Relaxed structures from a DFT study of the Si vacancy at the Si core of the Frank partial of vacancy type in SiC (P63mc)

They can include metastable forms and reference structures, such as a clean host or a free molecule. Learned potentials proposed many of the starting structures, and made any amorphous part.

The defect in the dipole's cell (C360Si359, charge +1, net moment 1 μB), relaxed in r2SCAN:
719
Lattice="15.9459 -19.0004 0.0069 16.0182 19.0004 0.1043 0 0 12.3107" pbc="T T T"
C 15.934 -9.077 0.032
Si 19.472 -8.436 0.048
C 21.252 -8.995 0.052
C 14.195 -6.492 0.05
C 19.481 -6.546 0.069
Si 15.98 -5.933 0.066
Si 21.235 -5.867 0.071
C 16.031 -4.061 0.101
C 21.252 -3.997 0.089
C 10.71 -3.71 0.066
Si 17.793 -3.442 0.104
Si 12.549 -3.338 0.101
C 17.875 -1.565 0.141
Si 21.343 -0.943 0.123
C 8.991 2.863 0.119
C 19.487 3.426 0.141
Si 21.236 4.012 0.104
Si 16.03 4.06 0.147
C 10.689 5.605 0.115
Si 7.118 5.746 0.066
C 16.011 5.931 0.121
C 21.272 5.856 0.103
Si 12.456 6.376 0.117
Si 17.767 6.576 0.112
C 7.127 7.655 0.065
C 12.467 8.255 0.096
C 17.768 8.465 0.091
Si 10.659 8.683 0.087
Si 15.99 9.081 0.091
C 10.662 10.567 0.067
C 12.694 -1.512 0.182
Si 10.982 -0.871 0.232
Si 16.132 -0.938 0.153
C 16.131 0.93 0.184
C 21.242 0.901 0.22
Si 14.39 1.55 0.203
Si 19.489 1.562 0.174
C 14.296 3.41 0.159
Si 10.734 3.745 0.152
C 11.047 0.917 0.291
Si 9.226 1.023 0.397
Si 6.357 0.231 1.224
C 25.217 0.43 1.236
C 4.494 -0.357 1.347
C 7.999 -3.318 1.407
C 2.628 -2.901 1.448
Si 4.458 -2.305 1.42
Si 0.791 0.324 1.43
C 16.783 -16.754 1.474
C 18.617 -14.201 1.522
C 13.225 -14.048 1.506
Si 15.028 -13.493 1.517
Si 20.406 -13.519 1.549
C 15.037 -11.575 1.545
C 9.721 -11.119 1.522
Si 13.28 -10.832 1.539
C 7.944 -8.391 1.504
Si 11.512 -8.152 1.541
C 6.165 -5.675 1.478
Si 7.97 -5.224 1.464
C 30.891 -0.306 1.546
Si 27.137 0.556 1.516
C 6.351 2.285 1.48
Si 2.666 2.877 1.472
C 20.401 -11.588 1.574
Si 18.607 -10.998 1.562
C 18.598 -9.096 1.581
C 13.263 -8.938 1.557
C 23.924 -8.745 1.601
Si 16.829 -8.459 1.577
Si 22.118 -8.304 1.595
C 16.844 -6.569 1.602
C 22.119 -6.431 1.608
C 11.519 -6.27 1.558
Si 18.609 -5.94 1.611
Si 13.338 -5.835 1.591
Si 23.867 -5.705 1.599
C 18.648 -4.063 1.637
C 13.398 -3.985 1.635
C 23.847 -3.873 1.598
Si 15.181 -3.421 1.645
Si 20.397 -3.411 1.637
Si 9.818 -3.012 1.608
Si 25.491 -2.954 1.591
C 29.106 -2.928 1.574
Si 24.173 -1.036 1.574
C 27.354 2.51 1.575
Si 29.185 3.018 1.585
Si 8.039 3.307 1.632
Si 23.892 3.726 1.591
C 8.03 5.218 1.618
C 23.922 5.6 1.601
Si 25.744 5.978 1.61
Si 9.776 6.097 1.646
Si 20.413 6.513 1.642
C 9.796 7.982 1.628
Si 7.981 8.374 1.606
C 15.122 8.425 1.634
C 20.417 8.39 1.623
Si 23.993 8.72 1.613
Si 13.327 8.944 1.631
Si 18.654 9.081 1.625
C 13.317 10.845 1.61
C 18.642 10.977 1.608
Si 11.509 11.302 1.604
Si 22.202 11.416 1.604
Si 16.857 11.635 1.606
C 11.493 13.222 1.593
C 16.841 13.557 1.586
Si 13.217 14.093 1.586
Si 18.639 14.175 1.579
Si 14.972 16.755 1.561
C 15.28 -1.555 1.691
C 20.496 -1.542 1.674
Si 13.55 -0.917 1.719
Si 18.731 -0.944 1.683
C 18.71 0.929 1.733
Si 16.957 1.564 1.723
C 11.682 3.321 1.703
C 16.9 3.439 1.69
C 22.073 3.356 1.666
Si 13.41 3.991 1.693
Si 18.638 4.064 1.681
C 13.372 5.842 1.661
C 18.642 5.933 1.655
Si 15.123 6.539 1.656
C 9.952 -1.181 1.8
C 13.573 0.925 1.752
Si 11.831 1.506 1.805
Si 21.861 1.595 1.751
C 8.767 -0.07 2.045
C 7.285 -0.559 2.61
Si 7.181 -2.51 2.901
Si 3.568 0.306 2.92
C 14.042 -16.694 3.013
Si 15.876 -16.099 3.019
Si 8.846 -7.852 3.042
C 8.832 -5.952 3.02
Si 5.313 -4.946 3.01
C 5.347 -3.003 2.97
C 1.719 -0.324 2.958
C 3.587 2.237 3.002
Si 5.406 2.908 3.028
C 15.912 -14.174 3.05
Si 17.713 -13.557 3.064
Si 12.371 -13.321 3.051
C 17.716 -11.638 3.094
C 12.371 -11.402 3.073
Si 15.941 -10.972 3.088
Si 21.264 -10.885 3.121
Si 10.631 -10.579 3.063
C 15.935 -9.076 3.109
C 21.253 -8.994 3.129
C 10.597 -8.686 3.072
Si 14.177 -8.371 3.101
Si 19.473 -8.436 3.126
Si 24.796 -8.039 3.141
C 14.196 -6.492 3.127
C 19.482 -6.545 3.147
C 24.796 -6.163 3.138
Si 15.981 -5.933 3.144
Si 10.661 -5.574 3.095
Si 26.514 -5.263 3.135
C 10.71 -3.71 3.144
Si 23.001 -3.319 3.144
C 26.481 -3.31 3.128
Si 28.16 -2.322 3.108
C 23.169 -1.42 3.131
C 28.053 -0.266 3.055
Si 29.964 0.357 3.08
C 24.698 3.138 3.148
Si 26.533 3.245 3.134
C 5.383 4.872 3.08
C 26.577 5.21 3.147
Si 7.118 5.746 3.144
Si 23.081 6.32 3.148
C 7.127 7.655 3.142
C 23.077 8.195 3.15
C 10.661 10.567 3.144
C 21.304 10.845 3.145
C 15.973 10.983 3.148
Si 14.174 11.555 3.144
Si 19.538 11.588 3.143
C 14.147 13.497 3.126
C 19.529 13.507 3.122
Si 15.929 14.19 3.122
C 15.903 16.118 3.101
Si 17.729 16.751 3.088
Si 21.237 -5.866 3.151
C 16.032 -4.061 3.178
C 21.259 -3.995 3.168
Si 17.794 -3.441 3.182
Si 12.549 -3.339 3.178
C 17.877 -1.565 3.217
Si 16.133 -0.939 3.231
Si 21.378 -0.936 3.213
C 8.991 2.864 3.197
C 14.298 3.41 3.236
C 19.502 3.424 3.226
Si 10.734 3.745 3.23
Si 21.252 4.003 3.243
Si 16.032 4.059 3.225
C 10.689 5.605 3.193
C 21.28 5.849 3.183
C 16.011 5.931 3.198
Si 12.456 6.376 3.195
Si 17.768 6.575 3.191
C 12.467 8.255 3.174
C 17.768 8.465 3.168
Si 10.658 8.683 3.164
Si 21.323 8.957 3.158
Si 15.99 9.081 3.168
C 12.693 -1.513 3.259
Si 10.982 -0.871 3.31
C 16.134 0.928 3.261
C 21.391 0.911 3.333
Si 14.392 1.55 3.28
Si 19.548 1.564 3.279
C 11.047 0.917 3.368
Si 9.225 1.023 3.475
Si 6.357 0.231 4.301
C 4.494 -0.357 4.425
Si 7.97 -5.224 4.541
C 7.999 -3.318 4.485
C 2.628 -2.901 4.525
Si 4.458 -2.305 4.498
Si 0.793 0.324 4.507
Si 2.667 2.878 4.549
C 16.784 -16.753 4.551
C 18.618 -14.2 4.599
C 13.232 -14.042 4.585
Si 15.032 -13.489 4.593
Si 20.407 -13.518 4.626
C 15.039 -11.572 4.621
C 9.728 -11.107 4.601
Si 18.607 -10.997 4.64
Si 13.282 -10.83 4.615
C 13.263 -8.937 4.631
C 7.944 -8.39 4.581
Si 11.512 -8.152 4.617
C 11.519 -6.269 4.634
C 6.165 -5.674 4.556
C 29.11 -2.929 4.65
Si 24.238 -1.078 4.631
C 30.896 -0.305 4.623
Si 27.245 0.527 4.601
C 6.35 2.285 4.558
Si 14.975 16.756 4.638
C 20.401 -11.588 4.652
C 18.598 -9.096 4.658
C 23.924 -8.745 4.679
Si 16.829 -8.459 4.654
Si 22.118 -8.306 4.673
C 16.845 -6.568 4.679
C 22.119 -6.435 4.687
Si 18.61 -5.939 4.689
Si 13.338 -5.835 4.668
Si 23.866 -5.712 4.682
C 18.65 -4.062 4.714
C 13.399 -3.986 4.712
C 23.849 -3.887 4.681
Si 15.182 -3.421 4.722
Si 20.399 -3.406 4.714
Si 9.818 -3.012 4.686
Si 25.5 -2.975 4.681
C 20.501 -1.537 4.745
C 25.399 0.351 4.667
C 27.382 2.509 4.662
Si 29.199 3.025 4.664
Si 8.039 3.307 4.709
Si 23.883 3.795 4.694
C 8.03 5.218 4.696
C 23.929 5.647 4.686
C 13.372 5.842 4.738
C 18.643 5.933 4.731
Si 25.752 5.994 4.689
Si 9.776 6.097 4.723
Si 15.123 6.539 4.733
Si 20.415 6.513 4.724
C 9.797 7.982 4.706
Si 7.981 8.374 4.683
C 15.122 8.425 4.711
C 20.418 8.391 4.7
Si 23.994 8.721 4.691
Si 13.327 8.944 4.708
Si 18.654 9.081 4.703
C 13.317 10.845 4.687
C 18.641 10.977 4.685
Si 11.509 11.302 4.68
Si 22.202 11.417 4.682
Si 16.857 11.636 4.683
C 11.493 13.224 4.666
C 16.841 13.557 4.664
Si 13.218 14.092 4.662
Si 18.639 14.175 4.656
C 15.28 -1.555 4.767
Si 13.551 -0.918 4.795
Si 18.738 -0.946 4.758
C 13.573 0.925 4.827
C 18.73 0.924 4.803
Si 16.971 1.564 4.792
C 11.682 3.321 4.78
C 16.902 3.438 4.765
C 22.097 3.355 4.771
Si 13.41 3.991 4.77
Si 18.641 4.061 4.766
C 9.952 -1.181 4.878
Si 11.831 1.506 4.881
Si 22.236 1.516 4.954
C 8.766 -0.07 5.123
C 7.284 -0.559 5.688
C 5.346 -3.003 6.047
Si 7.181 -2.51 5.979
C 1.72 -0.324 6.037
Si 3.568 0.306 5.998
Si 24.518 1.285 5.969
C 14.049 -16.692 6.094
Si 15.879 -16.097 6.098
C 15.914 -14.172 6.128
Si 17.714 -13.556 6.142
Si 12.385 -13.298 6.128
Si 10.637 -10.571 6.141
C 10.599 -8.681 6.15
Si 8.846 -7.85 6.12
C 8.832 -5.951 6.098
Si 5.313 -4.946 6.087
C 3.588 2.238 6.08
Si 5.406 2.908 6.105
C 17.716 -11.637 6.171
C 12.383 -11.387 6.152
Si 15.941 -10.971 6.166
Si 21.264 -10.886 6.199
C 15.934 -9.075 6.186
C 21.252 -8.996 6.207
Si 14.176 -8.37 6.178
Si 19.473 -8.436 6.203
Si 24.798 -8.041 6.22
C 14.195 -6.491 6.204
C 19.481 -6.546 6.224
C 24.801 -6.168 6.218
Si 15.981 -5.933 6.221
Si 21.235 -5.866 6.228
Si 10.661 -5.574 6.173
Si 26.522 -5.265 6.217
C 21.254 -3.996 6.245
C 10.71 -3.71 6.221
Si 22.992 -3.313 6.217
C 26.496 -3.331 6.212
Si 28.171 -2.331 6.19
C 23.158 -1.415 6.192
C 28.1 -0.272 6.153
Si 29.982 0.355 6.17
C 24.709 3.101 6.208
Si 26.557 3.327 6.206
C 5.383 4.872 6.158
C 26.605 5.246 6.223
Si 7.118 5.746 6.222
Si 23.072 6.336 6.23
C 7.127 7.655 6.22
C 23.075 8.207 6.23
C 17.768 8.465 6.245
Si 10.659 8.682 6.242
Si 21.321 8.961 6.236
Si 15.99 9.081 6.245
C 10.663 10.566 6.221
C 21.303 10.849 6.223
C 15.974 10.983 6.226
Si 14.174 11.555 6.222
Si 19.538 11.59 6.221
C 14.146 13.496 6.204
C 19.528 13.508 6.2
Si 15.929 14.19 6.199
C 15.904 16.118 6.179
Si 17.729 16.752 6.166
C 16.032 -4.061 6.255
Si 17.794 -3.441 6.258
Si 12.549 -3.339 6.255
C 17.878 -1.564 6.291
C 12.693 -1.513 6.336
Si 16.135 -0.938 6.305
Si 21.365 -0.914 6.298
C 16.139 0.929 6.331
C 8.991 2.864 6.274
C 14.297 3.409 6.312
C 19.495 3.423 6.304
Si 10.734 3.745 6.307
Si 21.249 3.994 6.303
Si 16.032 4.058 6.302
C 10.689 5.605 6.27
C 16.011 5.931 6.274
C 21.275 5.852 6.262
Si 12.456 6.376 6.272
Si 17.768 6.575 6.268
C 12.468 8.255 6.251
Si 10.982 -0.872 6.387
C 11.047 0.917 6.445
C 21.29 0.917 6.425
Si 14.395 1.55 6.352
Si 19.555 1.555 6.362
Si 9.225 1.023 6.552
Si 6.356 0.231 7.38
C 4.493 -0.357 7.503
C 25.269 0.455 7.549
C 16.786 -16.753 7.631
C 6.165 -5.673 7.634
Si 7.97 -5.224 7.619
C 8 -3.318 7.562
C 2.628 -2.9 7.604
Si 4.458 -2.305 7.576
Si 0.797 0.324 7.589
C 6.35 2.286 7.636
Si 2.667 2.878 7.628
C 18.618 -14.2 7.677
C 13.234 -14.039 7.662
Si 15.034 -13.489 7.672
Si 20.407 -13.518 7.704
C 15.041 -11.571 7.7
C 20.401 -11.588 7.73
C 9.73 -11.099 7.678
Si 18.607 -10.997 7.717
Si 13.286 -10.824 7.694
C 18.597 -9.097 7.736
C 13.264 -8.933 7.711
Si 16.828 -8.459 7.732
C 7.944 -8.386 7.66
Si 11.513 -8.149 7.696
C 11.519 -6.267 7.712
Si 13.339 -5.835 7.746
C 29.114 -2.934 7.732
Si 24.23 -1.103 7.706
C 30.906 -0.306 7.708
Si 27.201 0.528 7.658
C 27.372 2.519 7.733
Si 29.195 3.026 7.741
C 11.496 13.217 7.748
C 16.84 13.557 7.742
Si 13.219 14.089 7.742
Si 18.639 14.176 7.734
Si 14.978 16.755 7.718
C 23.924 -8.746 7.757
Si 22.118 -8.307 7.751
C 16.843 -6.569 7.757
C 22.118 -6.436 7.763
Si 18.608 -5.94 7.766
Si 23.865 -5.711 7.757
C 18.646 -4.064 7.791
C 13.399 -3.985 7.79
C 23.844 -3.889 7.755
Si 15.182 -3.421 7.799
Si 20.395 -3.407 7.79
Si 9.818 -3.012 7.764
Si 25.498 -2.975 7.753
C 15.28 -1.555 7.842
C 20.49 -1.544 7.824
Si 18.731 -0.939 7.835
Si 8.039 3.307 7.787
C 16.896 3.439 7.843
C 22.094 3.361 7.84
Si 23.881 3.808 7.752
Si 13.41 3.99 7.847
Si 18.637 4.06 7.837
C 8.03 5.218 7.773
C 23.932 5.651 7.756
C 13.372 5.841 7.815
C 18.64 5.934 7.809
Si 25.756 6.005 7.764
Si 9.777 6.097 7.801
Si 15.123 6.539 7.81
Si 20.412 6.515 7.797
C 9.797 7.982 7.783
Si 7.982 8.374 7.761
C 15.123 8.424 7.788
C 20.416 8.394 7.778
Si 23.995 8.727 7.769
Si 13.328 8.943 7.786
Si 18.654 9.082 7.78
C 13.319 10.843 7.765
C 18.641 10.978 7.763
Si 11.51 11.3 7.759
Si 22.202 11.418 7.759
Si 16.857 11.636 7.761
Si 13.551 -0.917 7.871
C 13.574 0.925 7.901
C 18.699 0.927 7.882
Si 16.96 1.563 7.872
C 11.681 3.32 7.857
C 9.953 -1.181 7.955
Si 11.831 1.506 7.957
Si 22.172 1.515 8.012
C 8.767 -0.07 8.2
C 7.285 -0.559 8.766
Si 24.476 1.277 9.003
C 5.347 -3.003 9.125
Si 7.182 -2.51 9.056
C 1.721 -0.324 9.118
Si 3.568 0.306 9.077
C 14.043 -16.693 9.17
Si 15.877 -16.098 9.175
C 15.913 -14.173 9.207
Si 17.714 -13.556 9.22
Si 12.383 -13.299 9.204
C 17.716 -11.637 9.25
C 12.382 -11.386 9.228
Si 15.942 -10.971 9.244
Si 10.637 -10.57 9.219
C 10.599 -8.68 9.229
Si 8.846 -7.849 9.199
C 8.832 -5.951 9.177
Si 5.313 -4.946 9.165
C 28.07 -0.272 9.213
Si 29.968 0.355 9.24
C 3.588 2.237 9.158
Si 5.406 2.908 9.184
C 5.383 4.872 9.236
Si 17.729 16.751 9.246
Si 21.264 -10.886 9.277
C 15.934 -9.076 9.264
C 21.252 -8.996 9.284
Si 14.177 -8.369 9.258
Si 19.472 -8.437 9.281
Si 24.798 -8.04 9.297
C 14.195 -6.491 9.283
C 19.48 -6.547 9.302
C 24.799 -6.167 9.296
Si 15.98 -5.933 9.299
Si 21.234 -5.869 9.304
Si 10.661 -5.573 9.251
Si 26.521 -5.266 9.293
C 16.03 -4.061 9.333
C 21.251 -4.001 9.321
C 10.711 -3.709 9.299
Si 17.791 -3.442 9.335
Si 12.55 -3.338 9.333
Si 22.988 -3.318 9.291
C 26.493 -3.334 9.289
Si 28.162 -2.333 9.265
C 23.15 -1.421 9.269
C 24.696 3.094 9.266
Si 26.547 3.324 9.278
C 26.601 5.245 9.298
C 10.69 5.604 9.348
Si 7.118 5.746 9.3
C 21.274 5.855 9.337
Si 23.073 6.335 9.301
Si 12.457 6.375 9.35
Si 17.766 6.577 9.343
C 7.127 7.654 9.298
C 23.075 8.206 9.306
C 12.468 8.254 9.329
C 17.767 8.466 9.323
Si 10.659 8.682 9.32
Si 21.321 8.961 9.312
Si 15.99 9.081 9.323
C 10.663 10.566 9.3
C 21.303 10.849 9.301
C 15.973 10.983 9.304
Si 14.174 11.555 9.301
Si 19.537 11.59 9.298
C 14.146 13.496 9.284
C 19.528 13.508 9.278
Si 15.929 14.189 9.279
C 15.904 16.118 9.26
C 17.87 -1.566 9.368
C 12.695 -1.512 9.414
Si 16.13 -0.938 9.383
Si 21.355 -0.918 9.367
C 16.125 0.929 9.41
Si 14.388 1.55 9.431
Si 19.533 1.554 9.427
C 8.991 2.863 9.352
C 14.294 3.41 9.39
C 19.49 3.424 9.378
Si 10.735 3.745 9.385
Si 21.243 3.998 9.365
Si 16.028 4.059 9.377
C 16.009 5.931 9.352
Si 10.983 -0.871 9.464
C 11.048 0.917 9.523
C 21.265 0.914 9.502
Si 9.226 1.023 9.63
Si 6.357 0.231 10.457
C 8 -3.318 10.64
C 4.494 -0.357 10.581
C 25.265 0.447 10.557
C 16.782 -16.753 10.708
C 13.231 -14.042 10.739
Si 15.031 -13.49 10.75
C 7.944 -8.389 10.738
C 6.165 -5.674 10.712
Si 7.97 -5.224 10.697
C 2.629 -2.901 10.682
Si 4.458 -2.305 10.654
Si 0.79 0.324 10.666
Si 27.188 0.525 10.724
C 6.351 2.285 10.713
Si 2.666 2.877 10.706
C 18.617 -14.201 10.755
Si 20.406 -13.519 10.782
C 15.039 -11.572 10.778
C 20.401 -11.588 10.808
C 9.729 -11.103 10.754
Si 18.607 -10.998 10.796
Si 13.284 -10.826 10.772
C 18.597 -9.097 10.814
C 13.264 -8.934 10.79
C 23.924 -8.746 10.835
Si 16.828 -8.46 10.81
Si 22.117 -8.307 10.828
Si 11.512 -8.151 10.775
C 16.843 -6.57 10.835
C 22.117 -6.436 10.841
C 11.519 -6.269 10.791
Si 18.607 -5.941 10.843
Si 13.338 -5.835 10.824
Si 23.863 -5.71 10.834
C 23.841 -3.888 10.833
Si 9.818 -3.012 10.841
Si 25.494 -2.975 10.827
C 29.107 -2.929 10.81
Si 24.223 -1.106 10.776
C 30.888 -0.306 10.784
C 27.364 2.515 10.807
Si 29.188 3.023 10.816
Si 23.876 3.806 10.813
C 23.931 5.646 10.83
Si 25.754 6.001 10.84
Si 7.981 8.374 10.839
Si 23.994 8.722 10.847
C 13.318 10.844 10.843
C 18.641 10.978 10.841
Si 11.509 11.301 10.838
Si 22.202 11.417 10.837
Si 16.857 11.636 10.839
C 11.493 13.221 10.828
C 16.841 13.557 10.82
Si 13.217 14.091 10.82
Si 18.639 14.175 10.812
Si 14.971 16.755 10.796
C 18.644 -4.066 10.869
C 13.399 -3.985 10.868
Si 15.182 -3.421 10.877
Si 20.392 -3.412 10.865
C 15.28 -1.555 10.923
C 20.48 -1.549 10.896
Si 18.722 -0.945 10.909
Si 16.945 1.564 10.947
Si 8.04 3.307 10.865
C 11.681 3.321 10.936
C 16.892 3.44 10.92
C 22.087 3.365 10.906
Si 13.41 3.991 10.926
Si 18.631 4.064 10.906
C 8.03 5.218 10.851
C 13.372 5.842 10.894
C 18.639 5.936 10.886
Si 9.777 6.097 10.879
Si 15.123 6.539 10.888
Si 20.41 6.517 10.869
C 9.797 7.982 10.861
C 15.123 8.424 10.867
C 20.417 8.394 10.855
Si 13.328 8.943 10.864
Si 18.653 9.082 10.858
C 9.953 -1.181 11.033
Si 13.551 -0.917 10.951
C 13.573 0.926 10.983
C 18.682 0.923 10.951
Si 11.831 1.506 11.037
Si 22.174 1.52 11.047
C 8.768 -0.07 11.278
C 7.286 -0.559 11.843
Si 24.486 1.267 12.01
Si 7.182 -2.51 12.134
C 14.036 -16.694 12.247
Si 5.313 -4.946 12.243
C 5.347 -3.003 12.203
C 1.719 -0.325 12.193
Si 3.568 0.306 12.153
C 3.587 2.237 12.235
Si 15.873 -16.099 12.253
C 15.91 -14.175 12.284
Si 17.712 -13.557 12.298
Si 12.378 -13.305 12.282
C 17.715 -11.638 12.328
C 12.378 -11.392 12.306
Si 15.94 -10.973 12.322
Si 10.633 -10.577 12.298
C 10.597 -8.685 12.308
Si 14.176 -8.371 12.336
Si 8.846 -7.851 12.277
C 8.832 -5.952 12.254
Si 10.661 -5.574 12.329
Si 28.153 -2.325 12.344
C 23.138 -1.411 12.349
C 28.03 -0.268 12.299
Si 29.954 0.357 12.323
Si 5.406 2.908 12.261
C 24.691 3.074 12.328
C 5.383 4.871 12.313
C 15.902 16.118 12.336
Si 17.729 16.751 12.322
Si 21.264 -10.885 12.355
Si 24.797 -8.04 12.375
C 24.798 -6.165 12.373
Si 26.517 -5.264 12.373
Si 22.988 -3.311 12.368
C 26.482 -3.323 12.369
Si 26.542 3.315 12.353
C 26.594 5.234 12.375
Si 23.076 6.32 12.381
C 23.077 8.195 12.386
Si 21.322 8.957 12.391
C 21.304 10.846 12.379
C 15.973 10.983 12.382
Si 14.173 11.555 12.378
Si 19.538 11.588 12.376
C 14.146 13.497 12.361
C 19.529 13.507 12.355
Si 15.929 14.189 12.356
